Relaxed surfaces of Lu2SO6 (C2/c)

Miller indices refer to the conventional cell with roughly a = 13.1 Å, b = 4.1 Å, c = 7.9 Å, beta = 108.2°. A slab's termination, or an adsorbate's site, needn't be the most stable one. Unless it was free, the lattice is the bulk crystal's, which may come from another functional.

A (310) slab (16 Lu, 48 O and 8 S atoms), relaxed in r2SCAN:
72
Lattice="7.904 0 0 2.0581 8.7515 0 0 0 26.5419" pbc="T T F"
O 8.041 8.276 7.655
O 5.11 6.262 8.022
O 5.993 2.436 8.1
O 2.73 6.056 8.1
O 3.716 8.28 8.1
O 2.043 2.267 8.429
S 3.874 6.897 8.554
O 7.901 6.07 8.794
Lu 7.906 1.537 8.864
Lu 4.114 1.676 8.916
S 7.956 7.551 8.905
Lu 6.034 4.425 8.982
Lu 1.97 4.291 9.184
O 4.042 3.715 9.708
O 6.734 8.021 9.651
O 7.904 3.55 9.755
O 9.135 7.941 9.751
O 3.941 6.861 10.052
O 5.914 1.813 10.53
O 0.78 0.719 10.958
O 3.184 0.697 10.964
O 5.999 5.133 11.034
O 1.981 5.201 11.186
O 2.013 2.765 11.395
S 1.989 1.316 11.592
Lu 4.017 4.518 11.809
Lu 5.973 7.24 11.803
Lu 7.913 4.405 11.851
Lu 2.013 7.264 11.86
S 5.906 1.598 11.979
O 5.901 0.17 12.274
O 7.924 6.458 12.546
O 7.113 2.232 12.58
O 4.719 2.25 12.583
O 4.004 6.578 12.62
O 1.974 1.015 13.027
O 5.93 4.776 13.515
O 5.958 7.964 13.922
O 3.185 3.54 13.959
O 8.695 3.559 13.962
O 2.038 8.084 13.996
O 2.003 5.621 14.268
S 1.998 4.193 14.563
Lu 3.887 1.273 14.733
Lu 7.895 1.386 14.691
Lu 3.989 7.302 14.739
Lu 7.949 7.279 14.682
S 5.915 4.474 14.95
O 5.891 3.026 15.147
O 5.923 0.59 15.356
O 1.905 0.657 15.508
O 4.72 5.094 15.578
O 7.124 5.072 15.584
O 1.99 3.977 16.012
O 6.021 7.681 16.49
O 3.862 2.075 16.834
O 7.904 2.24 16.786
O 8.731 6.602 16.791
O 3.228 6.521 16.891
Lu 5.934 1.5 17.358
Lu 1.87 1.366 17.56
Lu 3.79 4.114 17.626
S 2.007 6.991 17.637
Lu 7.902 4.253 17.678
O 2.061 8.472 17.748
S 6.089 7.645 17.987
O 5.861 3.524 18.113
O 1.911 3.355 18.442
O 6.246 6.263 18.442
O 7.232 8.486 18.442
O 4.853 8.28 18.52
O 1.921 6.266 18.886

A (20-1) slab (8 Lu, 24 O and 4 S atoms), relaxed in r2SCAN:
36
Lattice="4.1101 0 0 2.055 8.5296 0 0 0 25.6213" pbc="T T F"
O 5.591 8.478 7.514
O 2.998 6.545 7.639
O 4.174 2.751 7.906
S 2.22 7.573 8.379
Lu 2.086 2.044 8.487
Lu 4.148 4.773 8.687
O 2.151 4.096 9.214
O 3.156 8.379 9.246
O 5.421 6.823 9.298
O 2.995 1.009 10.442
O 4.749 2.673 10.571
O 4.031 5.3 10.795
S 3.893 1.778 11.346
Lu 2.016 4.676 11.387
Lu 4.071 7.425 11.385
O 0.603 0.862 12.134
O 1.97 6.754 12.051
O 3.014 2.576 12.245
O 1.097 3.649 13.376
O 3.507 5.363 13.487
O 4.195 8.001 13.57
Lu 2.094 1.549 14.234
Lu 2.094 7.33 14.236
S 4.327 4.447 14.276
O 4.189 0.925 14.826
O 3.471 3.552 15.05
O 5.226 5.216 15.18
O 4.854 7.932 16.323
O 1.959 2.129 16.407
O 3.009 6.375 16.376
Lu 4.072 1.452 16.934
Lu 2.024 4.181 17.135
S 3.945 7.182 17.242
O 4.047 3.474 17.716
O 3.167 8.209 17.982
O 4.684 6.276 18.107

A (110) slab (12 Lu, 36 O and 6 S atoms), relaxed in r2SCAN:
54
Lattice="6.8585 0 0 -2.3718 7.5398 0 0 0 25.6805" pbc="T T F"
O 1.45 1.217 7.32
O 0.711 3.521 7.278
O 5.93 1.77 7.429
Lu 3.619 1.078 7.945
S 0.415 2.164 7.861
Lu 2.338 4.853 7.882
O 4.674 5.512 7.934
O 3.496 3.131 8.31
O 2.475 6.937 8.255
O 0.067 6.227 8.479
S -1.239 5.809 8.986
O 0.538 2.213 9.332
O -1.076 4.612 9.895
O -1.763 6.895 9.909
O 2.174 4.798 9.95
O 3.648 1.085 10.109
Lu 2.701 6.922 10.332
Lu 3.743 3.28 10.373
Lu 2.004 0.547 11.538
Lu 0.736 4.378 11.528
O 6.413 0.682 11.79
O 5.68 2.965 11.768
O 2.144 2.709 11.889
O 3.591 5.166 11.883
O 1.137 6.515 11.875
S 5.735 1.73 12.592
O -1.128 5.827 12.715
O 4.383 1.325 12.965
S 4.379 5.422 13.088
O 2.118 0.638 13.806
O -0.336 1.987 13.798
O 1.112 4.443 13.791
O 4.434 4.188 13.913
O 3.701 6.47 13.89
Lu 1.251 6.606 14.143
Lu 2.519 2.774 14.153
Lu 0.554 0.23 15.348
Lu -0.488 3.873 15.308
O -0.393 6.067 15.572
O 1.081 2.354 15.73
O 5.018 0.258 15.772
O 4.331 2.54 15.786
O 2.717 4.94 16.349
S 4.494 1.343 16.695
O 3.189 0.925 17.202
O 0.78 0.216 17.426
O -0.241 4.021 17.37
O 5.44 1.64 17.747
Lu -0.364 6.075 17.735
Lu 0.917 2.299 17.799
S 2.841 4.988 17.819
O 4.184 5.382 18.252
O 2.544 3.632 18.402
O 1.805 5.935 18.361
